Relaxed structures: amorphous SiO2/HfO2 with an oxide layer of 50% Tm and 50% W

Each slab has the added oxide between SiO2 below and HfO2 above. Learned potentials melted, quenched and relaxed it. DFT then relaxed only its middle, for up to 12 steps.

A slab (Hf24O114Si24Tm4W4), relaxed in r2SCAN:
170
Lattice="10.5 0 0 0 10.5 0 0 0 30" pbc="T T F"
O 4.05 3.231 5.281
O 6.595 4.036 5.353
O 1.349 4.02 5.533
O 7.47 6.649 5.544
O 6.12 1.372 5.69
O 5.039 7.69 5.699
O 3.249 5.728 5.763
Si 5.555 2.891 5.865
O 6.96 9.418 5.9
Si 2.902 4.169 6.013
O 9.084 4.483 5.952
Si 7.578 5.099 6.118
Si 6.583 7.89 6.18
O 8.576 0.774 6.372
Si 0.034 3.964 6.518
Si 3.808 7.034 6.528
Si 7.029 0.372 6.626
O 2.605 8.134 6.637
O 0.008 2.388 6.905
O 0.534 10.145 6.87
Si 9.966 0.881 7.182
O 5.448 2.96 7.472
Si 1.488 8.949 7.523
O 2.979 3.756 7.604
O 0.316 5.029 7.709
O 6.995 5.216 7.653
O 6.71 7.757 7.804
O 4.504 6.445 7.902
O 0.514 7.755 8.079
O 6.599 0.377 8.251
Si 4.164 3.02 8.429
Si 6.077 6.374 8.371
O 2.411 9.719 8.609
O 9.461 0.794 8.712
Si 0.559 6.25 8.72
O 3.743 1.508 8.837
Si 7.894 0.637 9.305
Si 2.65 0.577 9.556
O 1.99 6.131 9.553
O 4.405 3.915 9.701
O 9.817 6.056 9.771
O 6.164 5.908 9.921
O 1.346 1.496 9.976
O 7.464 2.055 9.99
O 7.961 9.928 10.371
Si 4.987 5.036 10.65
O 3.269 0.263 11.034
Si 2.337 6.845 11.016
O 9.65 2.429 11.188
O 4.038 6.172 11.204
O 0.788 7.587 11.178
O 3.156 8.248 11.199
Si 0.736 2.243 11.297
Si 9.946 6.697 11.264
Si 8.073 2.617 11.387
O 1.419 3.676 11.621
O 8.662 7.612 11.581
Si 8.289 9.178 11.787
O 7.779 4.14 11.914
O 5.268 4.104 11.966
Si 3.103 9.562 12.093
O 10.181 5.519 12.41
O 9.63 9.922 12.384
O 2.184 6.076 12.506
O 0.931 1.37 12.649
O 7.239 1.897 12.589
Si 1.146 4.868 12.709
O 7.04 9.272 12.759
O 1.759 9.511 13.003
O 4.348 9.433 13.091
Si 0.447 10.416 13.13
W 6.493 3.914 13.347
Tm 4.558 7.184 13.38
Tm 5.985 0.378 13.602
O 6.123 5.583 13.942
O 1.505 4.308 14.203
O 5.479 2.698 14.258
O 7.958 3.744 14.653
O 0.092 10.495 14.742
O 3.556 6.069 14.84
O 7.753 0.399 14.963
O 4.845 0.341 15.489
O 5.204 8.154 15.462
W 2.711 4.549 15.642
W 9.21 0.371 15.885
O 4.544 4.368 16.22
O 9.96 4.647 16.213
O 2.63 2.831 16.344
W 8.436 3.919 16.396
Si 4.916 9.49 16.402
O 9.472 2.023 16.537
Tm 4.838 2.238 16.546
Tm 5.233 6.348 16.646
O 7.351 5.358 16.83
O 1.941 5.51 16.863
O 7.008 2.471 17.015
O 9.061 9.519 17.011
O 3.523 9.239 17.224
O 6.189 9.763 17.39
O 3.992 1.153 18.405
O 3.884 6.784 18.408
O 6.329 7.301 18.445
O 1.15 0.469 18.486
O 8.786 3.938 18.548
O 1.026 3.91 18.688
O 8.822 7.366 18.716
O 1.222 7.487 18.667
Hf 7.592 9.067 18.686
Hf 2.172 9.227 18.7
O 3.516 3.932 18.767
O 8.406 0.523 18.903
Hf 2.206 2.264 18.916
O 6.266 4.06 18.883
Hf 7.485 2.34 19.003
Hf 2.196 5.633 18.969
Hf 7.499 5.711 19.05
Hf 4.897 7.429 20.046
O 5.978 9.315 20.052
Hf 10.069 0.44 20.168
Hf 4.748 0.461 20.161
Hf 10.157 3.942 20.198
Hf 4.825 4.008 20.239
Hf 10.191 7.503 20.185
O 5.982 2.017 20.282
O 3.424 9.206 20.34
O 0.712 9.282 20.339
O 0.725 2.131 20.39
O 0.738 5.716 20.433
O 6.018 5.834 20.516
O 8.735 5.602 20.643
O 8.708 9.15 20.593
O 3.387 2.154 20.665
O 8.735 2.347 20.653
O 3.46 5.718 20.662
O 4.591 0.456 22.294
O 9.839 0.457 22.287
O 4.588 3.953 22.295
O 9.838 3.954 22.289
O 4.586 7.451 22.288
O 9.835 7.452 22.283
O 2.061 0.456 22.488
O 7.308 0.452 22.485
O 2.058 3.954 22.489
O 7.307 3.951 22.487
O 2.054 7.454 22.477
O 7.306 7.453 22.477
Hf 3.175 2.205 22.779
Hf 8.423 2.203 22.772
Hf 3.172 5.705 22.772
Hf 8.422 5.703 22.766
Hf 3.172 9.203 22.77
Hf 8.422 9.202 22.764
Hf 5.836 0.45 23.879
Hf 0.585 0.452 23.875
Hf 0.583 3.953 23.878
Hf 5.835 3.952 23.88
Hf 0.583 7.453 23.869
Hf 5.835 7.45 23.872
O 9.786 2.205 24.249
O 4.536 5.706 24.25
O 9.784 5.708 24.245
O 4.538 9.201 24.244
O 9.787 9.204 24.24
O 1.728 2.204 24.302
O 4.537 2.206 24.258
O 6.98 2.2 24.298
O 1.727 5.706 24.296
O 6.98 5.704 24.294
O 1.729 9.2 24.294
O 6.981 9.199 24.294

A slab (Hf24O114Si24Tm4W4), relaxed in r2SCAN:
170
Lattice="10.5 0 0 0 10.5 0 0 0 30" pbc="T T F"
O 5.556 5.339 5.307
O 2.915 6.08 5.334
O 3.831 10.454 5.347
O 4.749 7.971 5.428
O 6.627 9.704 5.451
O 1.243 9.675 5.582
Si 4.431 6.442 5.813
O 9.223 9.119 5.85
O 7.293 3.114 5.86
Si 5.069 9.499 5.887
O 1.045 4.351 5.968
O 0.517 7.113 5.966
Si 2.395 0.167 6.145
O 1.891 1.73 6.2
Si 1.555 5.878 6.224
O 9.864 2.401 6.271
Si 6.113 4.17 6.306
Si 0.204 8.68 6.358
Si 7.862 9.688 6.527
Si 0.844 2.901 6.704
Si 8.362 2.306 6.837
O 4.822 3.277 6.778
O 8.015 0.734 7.016
O 4.457 6.346 7.427
O 5.171 9.845 7.486
O 6.718 4.893 7.645
O 2.683 10.059 7.632
O 7.599 8.615 7.742
O 1.917 5.953 7.805
O 0.293 8.938 7.965
O 8.348 3.036 8.308
O 0.941 3.118 8.318
Si 4.509 2.993 8.358
Si 3.371 5.82 8.49
Si 4.021 10.445 8.467
O 3.85 1.557 8.557
Si 7.117 3.914 8.888
O 3.652 4.265 8.907
O 5.897 2.9 9.184
Si 7.584 8.358 9.305
Si 0.01 8.514 9.544
O 3.595 6.813 9.739
O 9.056 7.833 9.685
O 6.569 7.215 9.791
Si 0.927 3.137 9.92
O 4.11 9.909 9.951
O 7.257 9.717 10.105
O 7.336 4.752 10.246
O 10.418 10.006 10.228
O 1.03 4.703 10.303
O 0.885 7.426 10.402
O 10.107 2.27 10.453
O 2.11 2.221 10.576
Si 6.76 6.097 10.952
Si 9.998 0.787 11.121
Si 1.081 6.013 11.31
Si 3.9 6.894 11.334
O 5.276 6.038 11.636
Si 4.267 10 11.558
Si 7.242 10.131 11.675
O 8.527 0.64 11.799
O 4.079 8.417 11.94
O 5.725 0.11 11.959
O 2.585 6.203 11.974
O 7.901 6.472 12.037
Si 2.066 1.707 12.13
O 3.205 0.533 12.233
O 0.635 0.764 12.339
O 0.098 5.62 12.498
O 7.481 8.893 12.68
O 1.805 2.979 13.037
Si 8.358 7.6 13.092
O 9.835 8.195 13.529
Tm 0.194 4.083 13.941
O 7.375 1.09 14.44
Tm 0.387 10.44 14.476
O 8.591 3.883 14.569
O 8.098 6.968 14.583
O 2.182 1.145 14.858
O 9.994 1.851 14.895
O 0.079 5.869 15.319
O 1.084 8.555 15.332
W 8.244 2.154 15.454
W 9.755 7.764 15.548
O 9.26 9.444 15.786
Tm 7.594 5.244 15.96
O 6.758 3.198 16.095
O 1.343 3.486 16.143
O 5.36 5.889 16.137
W 2.144 1.844 16.521
O 1.013 0.338 16.79
O 3.899 1.619 16.781
O 8.576 7.129 16.934
O 3.474 8.026 16.985
Hf 0.522 5.18 17.109
O 8.242 1.232 17.151
O 9.166 4.43 17.288
W 4.136 6.391 17.317
Hf 1.605 8.994 17.344
O 2.66 5.391 17.386
O 0.379 7.399 17.356
Tm 6.036 1.791 17.556
O 2.003 2.028 18.494
O 5.328 10.347 18.703
O 7.197 3.159 18.819
O 0.002 9.458 18.824
O 4.953 6.238 18.87
O 2.585 9.701 18.928
O 10.485 5.723 19.047
Hf 9.252 7.639 18.98
O 4.772 2.518 19.098
Hf 9.049 0.61 19.201
O 9.916 2.485 19.192
Hf 3.623 0.902 19.395
Hf 8.794 4.262 19.442
O 7.849 6.248 19.43
O 7.96 9.176 19.35
O 7.436 0.986 20.314
O 2.143 4.189 20.357
Hf 6.234 9.714 20.367
Hf 1.027 2.553 20.483
O 2.149 7.624 20.473
Hf 6.16 2.743 20.565
Hf 6.159 5.944 20.594
Hf 1.22 9.437 20.569
Hf 1.218 5.894 20.668
O 10.165 0.574 20.916
O 2.208 0.845 20.861
O 10.11 7.757 20.895
O 5.514 7.862 20.93
O 7.474 4.299 20.997
O 4.952 4.385 21.048
O 4.929 0.772 21.05
O 10.177 4.243 21.07
O 0.873 2.532 22.667
O 6.123 2.532 22.665
O 0.874 6.032 22.669
O 6.124 6.034 22.667
O 0.877 9.527 22.672
O 6.125 9.53 22.668
O 3.597 2.54 22.861
O 8.846 2.531 22.859
O 3.595 6.043 22.863
O 8.847 6.035 22.863
O 3.597 9.537 22.862
O 8.848 9.532 22.862
Hf 4.712 0.788 23.148
Hf 9.962 0.783 23.15
Hf 4.711 4.291 23.149
Hf 9.962 4.283 23.15
Hf 4.714 7.789 23.151
Hf 9.966 7.784 23.154
Hf 7.374 2.531 24.25
Hf 2.126 2.538 24.251
Hf 2.126 6.039 24.255
Hf 7.377 6.033 24.252
Hf 2.129 9.536 24.256
Hf 7.377 9.532 24.252
O 0.831 0.788 24.624
O 6.079 0.786 24.623
O 0.83 4.289 24.625
O 6.08 4.287 24.623
O 0.835 7.783 24.63
O 6.085 7.784 24.625
O 3.272 0.79 24.674
O 8.522 0.782 24.674
O 3.273 4.29 24.675
O 8.521 4.28 24.673
O 3.278 7.791 24.682
O 8.526 7.784 24.68

A slab (Hf24O114Si24Tm4W4), relaxed in r2SCAN:
170
Lattice="10.5 0 0 0 10.5 0 0 0 30" pbc="T T F"
O 7.792 6.409 5.301
O 9.318 0.576 5.414
O 5.131 6.697 5.409
O 0.735 9.336 5.438
O 4.4 3.028 5.491
O 6.5 4.325 5.454
O 9.634 3.344 5.585
O 7.236 1.981 5.739
O 1.735 3.892 5.676
O 2.828 7.731 5.698
O 10.344 5.91 5.792
Si 6.416 5.857 5.875
Si 8.843 1.992 6.074
Si 5.953 2.95 6.056
O 9.013 8.357 6.054
Si 0.259 4.372 6.195
Si 9.833 9.723 6.151
Si 9.035 6.769 6.256
Si 2.049 9.017 6.296
Si 3.193 3.701 6.404
O 2.794 10.474 6.403
Si 3.943 6.858 6.511
O 3.531 5.275 6.885
O 3.059 2.506 7.526
O 6.294 5.914 7.505
O 9.304 1.963 7.644
O 5.747 2.725 7.645
O 4.352 7.884 7.748
Si 2.815 0.906 7.756
O 0.318 4.396 7.822
O 8.743 6.346 7.829
O 1.593 8.544 7.778
O 9.842 10.011 7.751
O 1.346 0.961 8.447
Si 10.226 0.905 8.477
O 3.918 0.04 8.641
Si 7.461 5.685 8.607
O 7.516 4.09 8.924
O 1.721 6.323 9.031
Si 4.32 8.98 8.963
Si 6.354 2.989 9.083
Si 0.584 5.193 9.264
Si 1.725 7.925 9.256
O 5.799 9.028 9.593
O 6.944 1.685 9.829
O 5.087 3.539 9.904
O 3.118 8.425 9.928
O 9.834 6.005 10.012
O 6.842 6.219 9.989
O 9.87 0.904 10.05
O 0.452 8.359 10.155
O 1.19 4.194 10.387
O 8.293 8.384 10.437
Si 9.673 7.521 10.694
Si 6.772 8.851 10.877
Si 7.002 1.399 11.434
Si 4.841 3.527 11.495
Si 9.964 1.274 11.616
Si 6.423 6.129 11.561
O 6.815 10.293 11.648
O 3.279 3.184 11.73
Si 1.686 3.533 11.782
O 6.06 7.705 11.819
O 0.706 2.249 11.941
O 5.26 5.051 11.94
O 8.475 1.818 12.005
O 5.836 2.352 12.101
O 9.779 7.337 12.29
O 7.728 5.72 12.419
O 10.277 10.491 12.601
O 1.54 4.405 13.153
Si 8.726 6.637 13.319
O 7.76 7.902 13.885
O 9.467 5.92 14.498
W 10.357 10.366 14.481
W 1.788 4.246 15.04
O 8.88 0.553 15.077
O 3.308 3.274 15.055
O 0.071 8.722 15.123
O 1.091 0.853 15.212
O 6.734 5.79 15.175
O 0.291 3.388 15.439
O 1.726 5.967 15.494
W 6.947 8.212 15.525
O 6.691 9.942 15.557
O 7.508 3.06 16.049
Tm 10.282 6.791 16.201
O 5.327 7.793 16.276
W 7.064 4.752 16.539
O 8.271 7.964 16.628
Tm 7.449 1.088 16.894
Tm 3.884 2.515 17.094
Tm 0.624 2.152 17.246
O 2.1 3.9 17.173
O 5.444 4.075 17.229
O 8.774 5.223 17.166
O 9.456 0.899 17.693
O 2.349 1.017 17.66
O 5.421 1.109 17.725
O 6.546 6.094 17.91
O 0.439 6.083 18.121
Hf 5.119 7.647 18.289
O 3.78 6.134 18.622
O 3.949 9.198 18.756
Hf 2.036 5.109 18.937
O 6.675 8.895 18.901
O 0.213 3.7 19.036
O 0.343 9.121 19.039
O 3.829 3.587 19.138
O 7.448 3.947 19.189
Hf 5.498 4.885 19.247
Hf 9.268 5.187 19.167
Hf 2.201 10.179 19.23
O 7.482 0.934 19.3
Hf 5.5 0.094 19.542
Hf 9.428 0.154 19.57
O 0.739 1.149 19.758
O 3.544 0.853 20.152
O 5.826 6.7 20.184
O 8.945 6.857 20.19
O 1.343 6.256 20.459
Hf 7.436 2.585 20.742
Hf 0.37 7.924 20.743
Hf 7.208 8.026 20.737
Hf 0.27 2.783 20.846
O 5.723 1.589 20.947
Hf 3.951 2.628 20.889
O 9.142 1.54 21.065
O 2.106 3.669 21.128
O 9.161 4.106 21.142
O 9.035 9.249 21.108
O 1.85 9.285 21.128
O 5.568 4.046 21.153
O 5.829 9.417 21.241
O 0.339 2.858 22.882
O 3.836 2.859 22.882
O 7.337 2.859 22.884
O 0.339 8.109 22.874
O 3.839 8.11 22.874
O 7.34 8.11 22.875
O 0.339 0.136 23.072
O 3.844 0.138 23.071
O 7.342 0.139 23.068
O 0.339 5.385 23.072
O 3.836 5.385 23.069
O 7.338 5.386 23.071
Hf 2.087 4.267 23.364
Hf 5.586 4.27 23.361
Hf 9.087 4.27 23.363
Hf 2.091 9.522 23.354
Hf 5.592 9.522 23.355
Hf 9.089 9.521 23.357
Hf 0.339 1.605 24.465
Hf 3.841 1.605 24.465
Hf 7.341 1.605 24.465
Hf 0.34 6.857 24.459
Hf 3.838 6.858 24.457
Hf 7.339 6.858 24.459
O 2.087 2.898 24.84
O 5.584 2.902 24.838
O 9.091 2.9 24.838
O 2.087 8.15 24.827
O 5.589 8.153 24.829
O 9.092 8.151 24.831
O 2.092 0.456 24.884
O 5.594 0.458 24.887
O 9.087 0.457 24.889
O 2.089 5.708 24.889
O 5.587 5.712 24.883
O 9.088 5.71 24.886

A slab (Hf24O114Si24Tm4W4), relaxed in r2SCAN:
170
Lattice="10.5 0 0 0 10.5 0 0 0 30" pbc="T T F"
O 3.676 7.601 5.21
O 3.082 10.198 5.344
O 5.307 5.463 5.426
O 2.122 2.226 5.507
O 2.661 4.949 5.501
O 0.123 4.007 5.702
O 5.762 9.239 5.717
Si 3.829 6.07 5.807
O 0.396 0.261 5.935
Si 4.127 9.036 5.889
O 7.866 4.524 5.959
O 7.292 7.121 5.95
O 8.358 9.813 6.014
Si 1.979 0.696 6.083
O 8.884 2.026 6.06
Si 1.704 3.715 6.064
Si 6.698 5.622 6.306
Si 9.169 3.607 6.384
Si 7.172 8.71 6.383
Si 9.377 0.523 6.512
O 3.804 6.419 7.39
O 4.008 9.13 7.506
O 2.336 0.606 7.678
O 1.901 3.538 7.666
O 6.119 5.39 7.858
O 9.402 3.874 7.969
O 7.287 8.563 8.017
O 9.405 0.626 8.139
O 8.967 6.445 8.253
Si 3.455 10.267 8.501
Si 4.685 5.792 8.581
Si 9.754 5.168 8.874
O 0.86 5.498 8.927
Si 8.414 7.812 8.927
O 4.608 0.813 9.024
Si 2.016 4.325 9.062
O 3.591 4.728 9.199
O 9.607 8.841 9.264
Si 9.704 10.434 9.552
O 5.058 6.77 9.809
O 2.906 9.429 9.769
O 0.594 0.163 10.333
O 1.542 3.437 10.334
O 9.104 4.776 10.267
O 7.824 7.433 10.39
O 8.653 0.571 10.575
Si 4.913 1.206 10.604
O 6.427 1.618 10.84
O 4.108 2.519 11.122
Si 3.34 9.347 11.331
Si 4.755 6.686 11.409
O 4.601 10.362 11.478
Si 7.795 1.424 11.637
O 4.425 5.161 11.739
Si 9 4.377 11.816
O 3.642 7.811 11.751
Si 0.809 0.219 11.949
Si 1.224 3.308 11.932
Si 7.64 7.102 11.936
O 8.314 2.922 11.985
O 0.886 1.782 12.334
Si 4.108 3.668 12.292
O 6.061 7.103 12.282
O 2.159 9.907 12.268
O 0.009 4.273 12.366
O 8.216 5.666 12.428
O 2.53 3.76 12.757
O 10.173 10.002 12.843
O 7.739 0.459 12.941
O 8.205 8.253 12.953
Si 8.712 9.782 13.491
O 4.821 3.357 13.664
O 1.128 3.831 15
Tm 7.496 7.515 15.144
O 8.617 9.488 15.068
O 5.78 1.02 15.165
O 9.563 1.721 15.245
Tm 3.367 3.534 15.179
O 3.258 5.759 15.256
O 8.422 5.849 15.508
O 2.436 8.753 15.707
O 2.054 1.633 15.841
W 0.399 2.566 16.009
W 2.437 7.042 16.226
O 5.579 7.763 16.256
O 0.8 6.49 16.599
W 5.527 1.197 16.845
O 4.471 2.749 16.918
O 4.066 0.057 17.102
Tm 8.914 0.094 17.073
Hf 2.032 10.469 17.232
O 7.288 1.919 17.347
Tm 9.346 5.673 17.34
O 0.357 9.244 17.333
O 6.736 9.98 17.305
O 10.447 3.718 17.41
O 7.944 7.666 17.434
O 0.302 1.273 17.553
O 3.262 7.089 17.784
W 6.267 8.208 17.833
O 2.31 1.474 18.93
O 8.296 4.569 18.881
O 5.58 6.857 18.919
O 5.47 1.456 19.036
O 2.225 4.025 19.131
O 2.212 9.436 19.088
O 9.106 9.789 19.109
O 5.525 4.057 19.243
Hf 0.221 8.449 19.238
O 5.259 9.232 19.166
Hf 0.551 2.661 19.267
Hf 7.227 2.8 19.267
O 9.742 6.719 19.305
O 9.125 2.046 19.426
Hf 3.924 2.779 19.493
Hf 3.672 7.912 19.67
O 1.738 7.065 19.953
Hf 8.845 5.438 20.644
Hf 5.661 0.091 20.701
Hf 2.187 0.227 20.746
Hf 2.156 5.276 20.725
Hf 5.737 5.473 20.702
Hf 8.98 0.375 20.761
O 7.2 1.431 20.817
O 0.519 1.387 20.852
O 0.284 4.282 20.932
O 3.95 6.45 20.949
O 7.322 6.604 20.913
O 3.871 1.337 20.975
O 0.327 9.322 21.096
O 3.787 3.978 21.18
O 7.324 4.027 21.174
O 3.759 9.271 21.207
O 7.326 9.495 21.204
O 2.071 5.22 22.827
O 5.574 5.223 22.829
O 9.063 5.221 22.831
O 2.07 10.469 22.822
O 5.57 10.471 22.817
O 9.06 10.47 22.819
O 2.074 2.691 23.016
O 5.571 2.694 23.021
O 9.069 2.695 23.018
O 2.073 7.941 23.018
O 5.575 7.941 23.021
O 9.072 7.941 23.018
Hf 0.322 3.808 23.308
Hf 3.823 3.808 23.309
Hf 7.32 3.811 23.312
Hf 0.321 9.056 23.304
Hf 3.825 9.055 23.302
Hf 7.322 9.057 23.302
Hf 2.072 1.219 24.405
Hf 5.57 1.217 24.405
Hf 9.068 1.22 24.404
Hf 2.073 6.471 24.41
Hf 5.574 6.47 24.415
Hf 9.071 6.471 24.414
O 0.323 2.364 24.828
O 3.819 2.363 24.835
O 7.32 2.366 24.835
O 0.323 5.174 24.782
O 3.822 5.173 24.784
O 7.319 5.174 24.793
O 0.323 7.617 24.833
O 3.823 7.616 24.833
O 7.325 7.619 24.837
O 0.314 10.424 24.775
O 3.824 10.421 24.775
O 7.317 10.424 24.776

A slab (Hf24O114Si24Tm4W4), relaxed in r2SCAN:
170
Lattice="10.5 0 0 0 10.5 0 0 0 30" pbc="T T F"
O 2.317 4.683 5.283
O 10.159 4.002 5.446
O 4.77 3.497 5.477
O 4.715 6.122 5.554
O 7.372 3.883 5.836
Si 3.841 4.795 5.876
O 1.594 2.268 6.057
Si 1.159 3.825 6.072
O 6.919 7.622 6.088
O 6.469 1.469 6.309
O 2.811 0.039 6.43
Si 6.066 3.047 6.36
Si 8.874 3.632 6.397
O 8.157 9.908 6.43
Si 5.41 7.195 6.564
O 4.389 8.449 6.632
O 8.982 2.022 6.691
O 9.612 7.793 6.844
Si 7.846 0.887 6.987
Si 8.081 8.376 6.971
Si 2.26 1.358 7.206
Si 3.17 9.232 7.323
O 3.602 4.779 7.475
O 1.856 8.238 7.49
O 1.033 4.197 7.659
O 8.996 4.578 7.72
O 5.712 3.369 7.932
O 3.384 2.216 8.018
Si 0.318 7.854 7.965
O 5.585 6.609 8.079
O 1.217 0.791 8.309
Si 4.162 3.597 8.417
O 7.567 8.204 8.531
O 7.768 0.681 8.572
Si 10.361 4.846 8.573
O 0.245 6.421 8.739
O 3.718 9.927 8.699
O 10.392 9.069 8.941
Si 6.375 7.45 9.25
Si 0.445 0.004 9.48
O 9.865 1.096 9.93
Si 8.271 1.118 10.029
O 4.16 3.858 10.011
O 5.43 8.457 10.008
O 10.147 4.228 10.079
Si 4.311 9.594 10.169
O 7.939 2.709 10.362
O 7.143 6.641 10.403
O 4.825 0.482 10.723
O 1.169 10.183 10.861
Si 9.004 3.679 11.106
O 7.706 0.27 11.229
O 3.268 8.801 11.163
Si 4.498 4.115 11.555
O 8.138 4.849 11.795
O 5.472 5.351 11.805
Si 6.972 5.942 11.818
Si 2.093 9.534 11.992
O 2.993 4.656 12.144
Tm 6.077 0.945 12.238
O 4.944 2.93 12.54
O 9.62 2.958 12.458
O 2.841 0.358 12.634
O 5.882 9.488 13.094
O 7.14 6.759 13.248
O 1.379 8.764 13.192
O 1.899 2.486 13.753
W 2.302 4.242 13.754
O 7.385 2.272 13.88
Si 8.888 2.914 13.926
O 4.324 7.224 13.919
Si 2.761 1.074 14.022
O 0.888 5.283 14.137
O 8.62 4.519 14.383
W 5.571 8.313 14.365
O 4.24 1.368 14.609
Tm 5.584 2.966 14.844
O 3.535 4.308 14.942
O 6.087 5.016 14.997
O 9.845 2.428 15.106
W 7.619 5.89 15.065
O 2.171 0.256 15.256
Tm 1.126 8.88 15.279
O 9.507 6.8 15.399
O 7.017 7.746 15.504
O 4.839 9.326 15.632
Si 0.388 5.951 15.651
O 1.526 6.965 16.05
O 9.765 9.508 16.225
Hf 3.92 0.467 16.637
O 0.255 4.665 16.564
O 5.669 1.835 16.767
O 7.707 5.708 16.863
O 8.463 1.289 17.099
Hf 9.992 2.922 17.111
O 2.499 9.214 17.224
Tm 8.369 7.943 17.292
Si 9.589 0.126 17.381
O 2.868 1.885 17.358
O 0.351 1.081 17.721
O 8.417 3.598 18.169
Hf 6.947 2.092 18.266
O 4.369 10.16 18.511
O 8.996 9.67 18.554
O 9.332 6.754 18.697
O 3.892 7.195 18.819
O 6.715 7.176 18.82
O 0.497 3.373 18.896
O 6.032 3.819 18.992
W 2.815 8.939 18.982
Hf 7.647 5.343 19.111
O 6.748 0.359 19.196
Hf 2.044 1.979 19.158
O 3.12 3.857 19.255
O 1.471 7.639 19.495
Hf 2.639 5.722 19.572
O 1.918 10.327 19.64
O 3.843 1.748 20.227
O 8.931 1.679 20.255
Hf 5.409 7.265 20.33
Hf 5.121 0.204 20.43
O 9.112 5.129 20.526
Hf 10.184 6.973 20.464
Hf 8.412 10.242 20.471
Hf 4.793 3.576 20.575
O 4.033 8.913 20.605
Hf 10.01 3.286 20.66
O 4.11 5.603 20.821
O 1.148 5.477 20.903
O 6.541 5.555 20.874
O 9.72 8.832 20.939
O 6.624 9.051 20.948
O 6.16 1.998 21.019
O 1.125 2.133 21.005
O 2.816 0.186 22.56
O 8.068 0.179 22.568
O 2.814 3.688 22.565
O 8.065 3.685 22.568
O 2.81 7.195 22.562
O 8.062 7.184 22.567
O 0.291 0.187 22.755
O 5.542 0.186 22.761
O 0.289 3.688 22.756
O 5.542 3.686 22.762
O 0.286 7.189 22.756
O 5.537 7.186 22.759
Hf 1.407 1.937 23.046
Hf 1.403 5.44 23.047
Hf 1.406 8.938 23.044
Hf 6.657 1.935 23.054
Hf 6.654 5.438 23.052
Hf 6.655 8.936 23.052
Hf 4.069 0.185 24.146
Hf 9.324 0.183 24.148
Hf 4.07 3.685 24.149
Hf 9.322 3.685 24.149
Hf 4.067 7.188 24.147
Hf 9.319 7.186 24.148
O 2.778 1.939 24.517
O 8.031 1.938 24.523
O 2.774 5.442 24.518
O 8.028 5.438 24.522
O 2.777 8.943 24.518
O 8.028 8.935 24.525
O 5.218 1.935 24.575
O 10.471 1.935 24.569
O 5.215 5.437 24.575
O 10.468 5.437 24.571
O 5.218 8.934 24.574
O 10.47 8.937 24.571
